Relaxed structures from a DFT study of an O vacancy near the interface of Al2O3 on Si(001)

They can include metastable forms and reference structures, such as a clean host or a free molecule. Learned potentials proposed many of the starting structures, and made any amorphous part.

A periodic cell (Al54H4O92Si104, charge +2), relaxed in r2SCAN:
254
Lattice="10.8885 0 0 0 10.8885 0 0.0498 0.3116 31.9149" pbc="T T T"
O 4.067 7.071 0.084
Si 0.262 5.282 0.493
Si 5.139 5.907 0.534
Si 6.034 10.426 0.469
Si 8.378 2.552 0.552
Si 7.756 8.755 0.625
Si 10.705 0.403 0.704
Si 2.584 3.198 0.657
Si 3.082 8.234 0.703
Si 6.874 1.323 1.843
Si 1.402 6.952 1.782
Si 6.831 6.966 1.833
Si 1.455 1.549 1.927
Si 9.594 4.149 1.852
Si 9.499 9.675 1.898
Si 4.115 4.336 1.972
Si 4.34 9.675 1.979
Si 5.524 2.833 3.144
Si 8.234 5.58 3.146
Si 2.864 0.154 3.212
Si 0.054 8.297 3.166
Si 0.03 2.845 3.307
Si 2.72 5.657 3.299
Si 8.215 0.128 3.352
Si 5.564 8.267 3.362
Si 6.873 4.215 4.529
Si 1.434 9.673 4.534
Si 4.167 1.534 4.591
Si 1.395 4.246 4.632
Si 9.575 6.949 4.556
Si 9.582 1.499 4.673
Si 4.119 6.96 4.661
Si 6.891 9.638 4.708
Si 5.506 5.561 5.937
Si 0.087 0.124 5.953
Si 5.5 0.159 5.984
Si 2.783 2.876 5.956
Si 8.207 2.891 5.969
Si 0.034 5.609 5.967
Si 2.761 8.339 5.972
Si 8.261 8.28 6.006
Si 1.424 1.503 7.322
Si 6.861 1.524 7.345
Si 4.143 4.228 7.316
Si 9.569 4.248 7.334
Si 6.857 6.926 7.328
Si 1.406 6.969 7.335
Si 4.121 9.689 7.338
Si 9.619 9.671 7.333
Si 2.765 0.149 8.703
Si 8.245 0.15 8.683
Si 0.046 2.867 8.677
Si 5.486 2.883 8.692
Si 2.788 5.595 8.673
Si 8.216 5.595 8.707
Si 0.062 8.33 8.708
Si 5.494 8.313 8.678
Si 4.131 1.511 10.041
Si 1.414 4.233 10.029
Si 6.872 9.676 10.036
Si 9.581 1.516 10.074
Si 6.848 4.239 10.056
Si 4.139 6.952 10.056
Si 9.568 6.99 10.051
Si 1.404 9.686 10.084
Si 5.524 0.172 11.379
Si 2.759 2.852 11.392
Si 8.182 2.872 11.42
Si 0.056 5.627 11.363
Si 5.534 5.624 11.43
Si 2.768 8.307 11.414
Si 8.203 8.325 11.442
Si 0.038 0.151 11.461
Si 4.163 4.203 12.697
Si 9.533 4.314 12.69
Si 4.182 9.678 12.7
Si 1.413 1.518 12.811
Si 6.836 1.508 12.821
Si 1.39 6.952 12.778
Si 9.53 9.693 12.832
Si 6.875 6.979 12.863
Si 10.848 2.969 14.021
Si 2.825 5.547 14.02
Si 2.853 10.981 14.091
Si 8.16 0.164 14.239
Si 5.471 2.901 14.159
Si 8.266 5.599 14.214
Si 10.884 8.295 14.16
Si 5.484 8.39 14.164
Si 1.415 4.239 15.346
Si 4.111 6.933 15.388
Si 1.442 9.64 15.42
Si 4.106 1.522 15.534
Si 9.523 1.668 15.468
Si 6.85 4.23 15.553
Si 9.574 6.986 15.667
Si 6.781 9.71 15.683
Si 0.494 0.64 16.362
Si 2.155 2.347 16.523
Si 5.732 5.911 16.744
Si 2.591 8.076 16.738
Si 0.409 5.786 16.764
Si 5.637 0.487 16.996
Si 8.027 2.747 16.989
Si 7.974 8.164 17.029
O 6.843 6.996 17.321
O 1.468 6.964 17.37
O 7.02 1.415 17.477
H 0.129 0.484 17.814
O 3.511 8.691 17.909
H 5.097 5.343 17.964
O 2.085 2.433 18.193
O 0.172 4.99 18.196
O 8.479 8.788 18.441
O 8.387 3.309 18.455
O 5.238 0.438 18.652
Al 1.469 0.863 19.143
Al 1.027 3.67 19.184
Al 7.053 0.921 19.328
O 2.427 4.895 19.29
O 1.285 10.046 19.265
Al 1.071 6.147 19.546
O 8.807 0.62 19.618
Al 3.653 8.269 19.562
O 0.335 2.103 19.76
O 7.741 5.56 19.834
O 5.299 7.525 19.807
O 10.557 7.21 19.985
Al 8.621 9.679 19.953
Al 7.761 3.738 20.075
O 2.135 7.536 20.096
Al 4.383 0.296 20.21
O 5.154 4.537 20.196
Al 6.061 5.998 20.198
O 2.801 1.027 20.309
O 6.652 2.314 20.306
O 6.873 10.261 20.344
Al 0.771 8.798 20.369
Al 3.51 4.594 20.583
O 0.441 4.698 20.633
Al 8.971 6.665 20.557
Al 9.843 1.596 20.666
O 4.281 9.523 20.666
O 10.091 9.581 20.918
Al 6 8.8 20.966
O 8.002 8.135 21.097
O 9.121 3.176 21.172
O 2.709 3.391 21.701
O 4.743 1.245 21.762
Al 2.96 1.673 21.943
O 6.172 6.538 21.909
O 3.392 5.711 22.03
Al 6.014 2.511 22.05
O 6.999 4.016 22.115
Al 10.397 4.579 22.089
O 9.05 5.777 22.135
O 1.389 9.29 22.134
O 10.453 0.906 22.158
Al 10.638 10.002 22.577
O 6.107 9.294 22.71
O 7.419 1.594 22.836
Al 4.704 6.506 22.845
Al 2.262 4.675 22.908
Al 8.409 8.283 22.874
Al 8.424 3.096 22.971
O 0.75 5.533 23.09
Al 7.225 5.551 23.141
Al 6.907 10.835 23.106
O 10.135 8.212 23.235
O 2.002 1.19 23.299
O 4.017 7.995 23.329
O 10.252 3.204 23.353
Al 2.456 8.796 23.405
O 8.469 10.053 23.354
Al 0.263 1.657 23.699
O 5.255 2.759 23.846
Al 0.149 6.932 24.04
O 7.668 7.159 23.989
O 5.489 5.539 24.067
O 8.085 4.329 24.287
Al 4.978 9.262 24.271
O 10.8 10.761 24.32
O 2.923 4.052 24.379
O 3.246 9.99 24.488
O 5.812 10.898 24.52
O 1.564 7.851 24.625
Al 4.676 4.182 24.712
Al 9.188 10.446 24.974
Al 2.152 0.479 25.096
Al 5.073 1.477 25.053
O 0.985 2.002 25.418
O 10.285 6.138 25.4
Al 8.901 5.054 25.64
O 3.444 1.624 25.662
Al 7.366 7.684 25.675
O 5.695 8.342 25.655
O 8.501 9.086 25.846
O 8.604 0.875 25.942
Al 2.268 3.178 25.911
Al 1.966 8.359 26.316
O 7.707 6.081 26.428
O 1.5 10.161 26.443
O 5.879 2.048 26.515
O 4.423 4.29 26.476
O 1.852 4.936 26.499
O 9.884 4.186 26.837
O 3.457 7.412 26.8
Al 0.291 5.678 26.976
Al 7.384 1.362 27.069
Al 3.38 5.666 27.135
O 0.771 7.465 27.243
Al 5.158 8.066 27.445
Al 8.203 9.59 27.565
Al 4.703 2.827 27.677
O 2.688 2.88 27.781
O 7.188 8.186 27.771
Al 0.446 10.796 27.779
Al 9.678 2.898 27.993
O 9.944 9.666 27.999
O 7.073 10.86 28.106
O 7.959 2.587 28.159
O 5.586 6.442 28.214
Al 7.581 6.484 28.183
O 10.613 1.438 28.345
O 4.691 9.405 28.38
O 9.415 6.82 28.53
Al 10.633 8.055 28.566
O 4.421 1.309 28.723
O 0.534 5.173 28.718
O 3.296 5.229 28.908
O 1.818 10.875 28.947
Al 2.692 1.496 28.97
O 5.584 3.724 28.953
Al 1.895 4.148 29.08
Al 5.463 10.74 29.102
O 7.947 5.136 29.277
Al 7.266 3.549 29.528
Al 4.994 5.341 29.453
Al 9.793 5.329 29.634
O 9.916 3.449 29.671
O 0.586 8.527 29.929
O 1.632 2.591 29.96
Al 10.82 1.995 30.217
Al 1.417 9.896 30.415
O 5.777 10.931 30.795
O 0.379 0.355 31.044
O 5.577 5.535 31.035
O 7.551 3.101 31.144
O 10.286 5.989 31.148
H 8.235 8.696 31.151
H 3.478 2.91 31.494
O 2.692 9.597 31.473
O 1.539 4.564 31.843
O 9.794 1.943 31.88

A periodic cell (Al54H4O92Si104, charge +1, net moment 1 μB), relaxed in r2SCAN:
254
Lattice="10.8885 0 0 0 10.8885 0 0.0498 0.3116 31.9149" pbc="T T T"
O 1.437 4.226 0.025
O 4.037 7.077 0.11
Si 0.227 5.28 0.523
Si 5.111 5.91 0.542
Si 6.007 10.418 0.49
Si 8.367 2.562 0.554
Si 7.736 8.753 0.641
Si 10.694 0.425 0.698
Si 2.556 3.182 0.691
Si 3.05 8.234 0.734
Si 6.859 1.326 1.843
Si 1.374 6.949 1.805
Si 6.805 6.967 1.846
Si 9.557 4.157 1.875
Si 9.487 9.686 1.892
Si 1.432 1.542 1.96
Si 4.099 4.332 1.981
Si 4.316 9.673 2.004
Si 2.842 0.15 3.234
Si 5.51 2.833 3.151
Si 8.203 5.585 3.166
Si 0.032 8.306 3.176
Si 10.892 2.851 3.321
Si 2.702 5.653 3.31
Si 8.2 0.131 3.353
Si 5.545 8.266 3.379
Si 6.849 4.215 4.543
Si 4.151 1.537 4.6
Si 1.376 4.246 4.643
Si 9.553 6.955 4.565
Si 1.413 9.672 4.55
Si 9.559 1.501 4.682
Si 4.099 6.959 4.671
Si 6.876 9.642 4.714
Si 5.485 5.563 5.947
Si 0.066 0.127 5.962
Si 5.484 0.161 5.991
Si 2.764 2.877 5.965
Si 8.187 2.893 5.979
Si 0.016 5.614 5.974
Si 2.743 8.339 5.981
Si 8.242 8.284 6.017
Si 1.405 1.505 7.33
Si 4.123 4.232 7.323
Si 9.551 4.251 7.34
Si 6.837 6.927 7.336
Si 1.39 6.971 7.341
Si 4.104 9.69 7.343
Si 9.602 9.674 7.342
Si 6.843 1.526 7.353
Si 2.748 0.15 8.707
Si 8.229 0.154 8.688
Si 0.026 2.869 8.683
Si 5.469 2.891 8.694
Si 2.77 5.599 8.68
Si 8.2 5.597 8.712
Si 0.049 8.333 8.712
Si 5.475 8.315 8.684
Si 4.112 1.521 10.035
Si 1.391 4.241 10.029
Si 6.857 9.679 10.037
Si 9.563 1.516 10.085
Si 6.837 4.238 10.063
Si 4.123 6.953 10.064
Si 9.556 6.993 10.05
Si 1.387 9.688 10.091
Si 5.513 0.19 11.365
Si 2.734 2.859 11.382
Si 8.167 2.87 11.434
Si 0.032 5.627 11.368
Si 5.526 5.626 11.433
Si 2.749 8.307 11.42
Si 8.2 8.334 11.438
Si 0.02 0.15 11.472
Si 4.146 4.199 12.683
Si 9.519 4.311 12.705
Si 4.171 9.7 12.671
Si 1.391 1.532 12.806
Si 6.822 1.5 12.835
Si 1.361 6.953 12.783
Si 6.887 6.981 12.852
Si 9.511 9.695 12.853
Si 10.827 2.964 14.045
Si 2.81 5.546 13.998
Si 5.509 8.43 14.103
Si 2.839 10.998 14.06
Si 5.439 2.893 14.15
Si 8.258 5.596 14.233
Si 10.854 8.287 14.182
Si 8.144 0.165 14.276
Si 1.417 4.232 15.344
Si 4.127 6.987 15.273
Si 1.426 9.673 15.381
Si 4.09 1.504 15.53
Si 9.49 1.685 15.519
Si 6.802 4.232 15.536
Si 9.567 6.961 15.717
Si 6.761 9.686 15.707
Si 0.466 0.633 16.385
Si 2.142 2.327 16.517
Si 2.651 8.136 16.644
Si 5.657 5.929 16.67
Si 0.491 5.816 16.774
Si 5.595 0.456 17.025
Si 7.935 2.762 17.017
Si 7.935 8.118 17.072
O 1.557 7.015 17.233
O 6.785 6.946 17.374
O 6.977 1.388 17.477
H 0.177 0.388 17.84
H 4.845 5.381 17.775
O 3.585 8.728 17.814
O 2.121 2.406 18.182
O 0.389 5.036 18.221
O 8.194 3.353 18.48
O 8.466 8.773 18.457
O 5.189 0.423 18.665
Al 1.53 0.876 19.197
Al 1.096 3.637 19.233
O 1.5 10.042 19.305
Al 7.038 0.933 19.356
O 2.555 4.731 19.49
Al 3.68 8.366 19.491
O 8.789 0.631 19.61
O 0.318 2.086 19.705
Al 1.188 6.08 19.69
O 5.36 7.677 19.744
O 5.53 4.69 19.835
O 7.919 5.667 19.828
Al 8.641 9.684 19.977
Al 7.525 3.821 20.11
Al 6.272 6.233 20.053
O 10.693 7.224 20.051
O 2.252 7.5 20.051
Al 4.385 0.371 20.273
O 6.51 2.269 20.343
O 2.84 1.196 20.362
Al 0.854 8.79 20.369
O 6.877 10.272 20.354
Al 3.945 4.388 20.463
Al 9.819 1.631 20.649
O 0.4 4.685 20.607
Al 9.103 6.703 20.63
O 4.244 9.583 20.669
O 10.181 9.659 20.859
Al 5.94 8.889 20.99
O 9.003 3.151 21.115
O 8.095 8.173 21.11
O 6.185 6.565 21.827
O 4.746 1.115 21.918
O 3.55 5.349 21.984
O 10.54 0.961 22.136
Al 2.972 1.689 22.062
Al 5.92 2.503 22.109
O 6.928 4.037 22.075
Al 10.436 4.598 22.108
O 1.427 9.194 22.105
O 9.081 5.77 22.179
O 1.807 3.038 22.349
Al 10.743 10.045 22.56
O 6.119 9.288 22.733
Al 4.715 6.427 22.752
O 7.371 1.625 22.881
Al 8.396 3.115 22.911
Al 8.393 8.354 22.892
Al 2.244 4.619 22.952
O 0.803 5.61 23.036
Al 7.244 5.579 23.103
O 4.008 7.92 23.225
O 10.122 8.23 23.179
Al 6.871 10.865 23.157
O 2.103 0.793 23.271
O 10.177 3.273 23.309
Al 0.566 1.956 23.382
Al 2.458 8.731 23.412
O 8.456 10.114 23.373
O 5.231 2.758 23.908
O 5.537 5.571 24.031
Al 0.117 6.952 24.002
O 7.676 7.168 23.959
O 8.032 4.326 24.266
Al 4.964 9.191 24.282
O 10.914 10.601 24.328
O 3.001 4.182 24.46
O 1.545 7.8 24.616
O 5.756 10.862 24.554
Al 4.756 4.23 24.743
O 3.226 9.765 24.673
Al 2.011 0.375 25.035
Al 9.298 10.379 24.954
Al 5.005 1.44 25.073
O 1.003 2.089 25.19
O 10.292 6.108 25.362
O 3.365 1.548 25.618
Al 8.898 5.029 25.601
O 5.721 8.297 25.64
Al 7.403 7.661 25.659
Al 2.298 3.137 25.843
O 8.605 8.985 25.787
O 8.602 0.621 26.127
Al 2.014 8.397 26.26
O 7.727 6.063 26.425
O 5.855 2.008 26.525
O 4.515 4.323 26.509
O 1.467 10.178 26.49
O 1.859 4.879 26.587
O 9.882 4.177 26.814
O 3.486 7.408 26.78
Al 0.29 5.703 26.947
Al 7.355 1.331 27.111
Al 3.409 5.673 27.099
O 0.8 7.481 27.208
Al 5.195 8.078 27.432
Al 8.227 9.677 27.438
O 2.74 2.846 27.72
Al 4.737 2.843 27.696
O 7.225 8.23 27.703
Al 0.437 10.799 27.813
Al 9.671 2.915 27.987
O 9.939 9.684 28.003
O 7.953 2.596 28.144
O 5.642 6.483 28.248
Al 7.606 6.525 28.168
O 7.049 10.854 28.167
O 10.635 1.473 28.333
O 4.687 9.396 28.384
O 9.431 6.842 28.523
Al 10.646 8.08 28.521
O 0.514 5.191 28.702
O 4.443 1.324 28.759
Al 1.907 4.158 28.878
O 3.324 5.232 28.869
Al 2.713 1.511 28.959
O 5.609 3.738 28.973
O 1.826 10.903 28.974
Al 5.458 10.727 29.118
O 7.959 5.168 29.278
Al 5.011 5.36 29.442
Al 7.296 3.575 29.524
Al 9.803 5.358 29.626
O 9.893 3.465 29.67
O 1.646 2.66 29.889
O 0.588 8.555 29.9
Al 10.852 2.045 30.199
Al 1.413 9.915 30.418
O 5.729 10.904 30.827
O 0.389 0.401 31.044
O 5.549 5.547 31.045
O 7.542 3.12 31.149
O 10.278 5.99 31.162
H 8.208 8.688 31.169
H 3.424 2.874 31.524
O 2.646 9.607 31.522
O 9.794 1.974 31.889

A periodic cell (Al54H4O92Si104, charge +1, net moment 1 μB), relaxed in r2SCAN:
254
Lattice="10.8885 0 0 0 10.8885 0 0.0498 0.3116 31.9149" pbc="T T T"
O 4.1 7.116 0.049
Si 8.403 2.569 0.524
Si 0.266 5.378 0.488
Si 5.163 5.951 0.522
Si 6.081 10.431 0.452
Si 2.627 3.258 0.594
Si 3.107 8.299 0.617
Si 7.806 8.771 0.609
Si 10.738 0.427 0.651
Si 6.904 1.345 1.822
Si 9.647 4.148 1.825
Si 1.459 7.008 1.758
Si 6.868 6.993 1.814
Si 1.47 1.609 1.872
Si 4.362 9.705 1.939
Si 9.544 9.702 1.872
Si 4.128 4.388 1.954
Si 5.543 2.854 3.11
Si 8.278 5.597 3.112
Si 0.086 8.324 3.145
Si 2.894 0.201 3.16
Si 8.249 0.147 3.327
Si 0.069 2.868 3.298
Si 2.74 5.689 3.289
Si 5.582 8.291 3.331
Si 6.908 4.231 4.493
Si 9.611 6.964 4.531
Si 1.473 9.706 4.498
Si 4.197 1.556 4.564
Si 1.427 4.269 4.624
Si 4.155 6.982 4.643
Si 9.616 1.511 4.652
Si 6.919 9.655 4.679
Si 0.122 0.136 5.932
Si 2.819 2.89 5.938
Si 8.239 2.904 5.944
Si 5.545 5.575 5.909
Si 2.794 8.364 5.945
Si 5.531 0.175 5.96
Si 0.063 5.628 5.955
Si 8.29 8.292 5.978
Si 1.461 1.511 7.302
Si 6.897 1.533 7.325
Si 4.189 4.237 7.293
Si 9.601 4.258 7.316
Si 6.894 6.932 7.306
Si 1.444 6.985 7.312
Si 4.157 9.701 7.318
Si 9.655 9.676 7.308
Si 2.827 5.599 8.646
Si 2.799 0.153 8.688
Si 8.283 0.153 8.66
Si 0.083 2.872 8.656
Si 5.528 2.893 8.679
Si 8.248 5.598 8.692
Si 0.095 8.335 8.69
Si 5.529 8.317 8.655
Si 4.168 1.517 10.019
Si 1.457 4.233 10.008
Si 4.181 6.944 10.031
Si 9.604 6.989 10.034
Si 6.911 9.675 10.013
Si 9.623 1.516 10.054
Si 6.896 4.237 10.056
Si 1.437 9.685 10.072
Si 5.566 0.179 11.348
Si 0.089 5.615 11.342
Si 2.796 2.847 11.38
Si 8.237 2.86 11.418
Si 5.571 5.621 11.423
Si 2.805 8.289 11.386
Si 8.241 8.323 11.426
Si 0.072 0.155 11.453
Si 4.226 9.666 12.645
Si 4.213 4.182 12.688
Si 9.605 4.288 12.698
Si 1.456 1.508 12.811
Si 6.888 1.488 12.81
Si 1.424 6.931 12.754
Si 9.55 9.702 12.82
Si 6.925 6.969 12.855
Si 2.846 5.507 13.997
Si 5.535 2.877 14.149
Si 10.903 2.942 14.068
Si 0.028 8.297 14.114
Si 5.536 8.42 14.12
Si 2.908 10.949 14.05
Si 8.312 5.564 14.204
Si 8.176 0.145 14.268
Si 4.157 6.941 15.274
Si 1.504 4.186 15.404
Si 1.458 9.652 15.377
Si 4.167 1.475 15.484
Si 9.537 1.648 15.506
Si 6.909 4.191 15.569
Si 9.599 7.006 15.615
Si 6.764 9.712 15.73
Si 0.508 0.625 16.391
Si 2.271 2.242 16.568
Si 5.724 5.887 16.646
Si 2.674 8.101 16.641
Si 0.45 5.812 16.672
Si 7.965 8.121 17.015
Si 5.607 0.499 17.128
Si 8.057 2.708 17.088
O 6.856 6.92 17.302
O 1.579 6.952 17.366
O 7.008 1.412 17.547
H 0.194 0.347 17.822
H 4.939 5.322 17.758
O 3.625 8.741 17.765
O 0.168 5.118 18.126
O 2.574 2.079 18.169
O 8.513 8.776 18.372
O 8.504 3.26 18.532
O 5.215 0.458 18.788
Al 1.656 0.953 19.171
Al 1.261 6.393 19.263
O 1.473 10.139 19.307
Al 7.045 0.857 19.444
Al 0.61 3.936 19.406
Al 3.789 8.369 19.433
O 0.353 2.196 19.548
O 8.812 0.548 19.589
O 2.189 4.801 19.57
O 5.434 7.642 19.705
O 5.193 4.823 19.804
O 7.907 5.503 19.901
O 10.763 7.332 19.923
O 2.324 7.615 19.998
Al 8.662 9.505 19.974
Al 6.256 6.122 20.116
Al 7.832 3.71 20.198
O 6.678 2.329 20.32
Al 0.875 8.871 20.37
O 6.971 10.148 20.4
Al 4.304 0.409 20.457
Al 9.891 1.535 20.535
Al 3.69 4.377 20.451
O 10.612 4.927 20.543
O 4.249 9.573 20.622
O 2.719 1.16 20.663
Al 9.342 6.37 20.658
O 10.161 9.617 20.881
O 8.221 7.951 21.049
Al 5.908 8.831 20.956
O 9.169 2.992 21.3
O 10.903 0.888 21.841
O 5.26 0.844 21.868
O 6.165 6.497 21.857
Al 1.64 1.611 21.973
O 1.329 3.353 22.021
O 3.454 5.291 22.034
Al 5.983 2.494 22.088
O 7.019 3.995 22.102
Al 10.504 4.352 22.232
O 1.406 9.282 22.155
O 9.087 5.637 22.37
Al 10.633 10.004 22.561
Al 4.678 6.343 22.749
O 6.01 9.154 22.683
Al 8.365 8.263 22.808
Al 6.639 10.871 22.817
O 7.423 1.593 22.97
Al 2.165 4.566 22.99
Al 8.362 3.062 23.098
Al 7.254 5.539 23.136
O 0.745 5.571 23.107
O 8.268 10.052 23.138
O 10.093 8.271 23.244
O 3.946 7.813 23.255
Al 2.444 8.671 23.395
O 1.774 1.143 23.639
O 10.109 3.038 23.646
O 5.242 2.748 23.853
O 5.477 5.499 24.039
Al 0.048 6.928 24.02
O 7.636 7.164 23.981
Al 4.978 9.153 24.213
O 10.429 10.871 24.225
Al 0.132 1.664 24.279
O 2.879 3.933 24.443
O 7.964 4.305 24.392
O 3.277 9.852 24.453
O 5.809 10.814 24.479
O 1.501 7.809 24.622
Al 4.657 4.165 24.73
Al 8.793 10.552 24.779
Al 5.127 1.428 25.013
Al 2.323 0.332 25.157
O 10.237 6.128 25.408
O 3.496 1.532 25.631
Al 7.295 7.698 25.646
Al 8.832 5.087 25.671
O 5.599 8.263 25.652
O 8.332 9.171 25.749
O 0.923 1.869 25.88
O 8.531 0.935 25.953
Al 2.284 3.106 26.02
Al 1.914 8.298 26.298
O 1.492 10.104 26.371
O 5.857 2.074 26.513
O 4.437 4.371 26.501
O 1.782 4.883 26.531
O 7.678 6.144 26.477
O 9.835 4.274 26.923
O 3.378 7.363 26.871
Al 0.264 5.672 26.993
Al 7.358 1.44 27.106
Al 3.27 5.602 27.198
O 0.684 7.465 27.221
Al 5.09 8.077 27.442
Al 8.171 9.675 27.472
Al 0.418 10.974 27.596
O 2.868 2.823 27.697
Al 4.71 2.854 27.685
O 7.146 8.28 27.749
O 9.936 9.767 27.869
Al 9.644 2.993 28.068
O 7.057 10.921 28.119
O 7.929 2.664 28.204
Al 7.53 6.597 28.216
O 5.58 6.524 28.308
O 10.508 1.496 28.406
O 4.644 9.443 28.363
Al 10.581 8.173 28.503
O 9.317 6.989 28.639
O 4.462 1.349 28.834
O 0.491 5.353 28.822
O 1.781 11.014 28.834
Al 2.717 1.613 28.941
O 5.563 3.781 28.969
O 3.23 5.255 29.028
Al 5.458 10.757 29.088
O 7.919 5.216 29.304
Al 7.229 3.632 29.546
Al 4.959 5.381 29.47
O 9.932 3.555 29.737
Al 1.74 4.511 29.711
Al 9.724 5.475 29.652
O 1.624 2.7 29.928
O 0.581 8.611 29.859
Al 10.829 2.035 30.164
Al 1.45 9.978 30.276
O 5.822 10.881 30.791
O 0.44 0.413 31.014
O 5.575 5.523 31.057
H 8.279 8.707 31.141
O 7.541 3.156 31.157
O 10.245 6.09 31.195
H 3.524 2.987 31.434
O 2.702 9.63 31.373
O 1.619 4.699 31.622
O 9.79 1.941 31.851
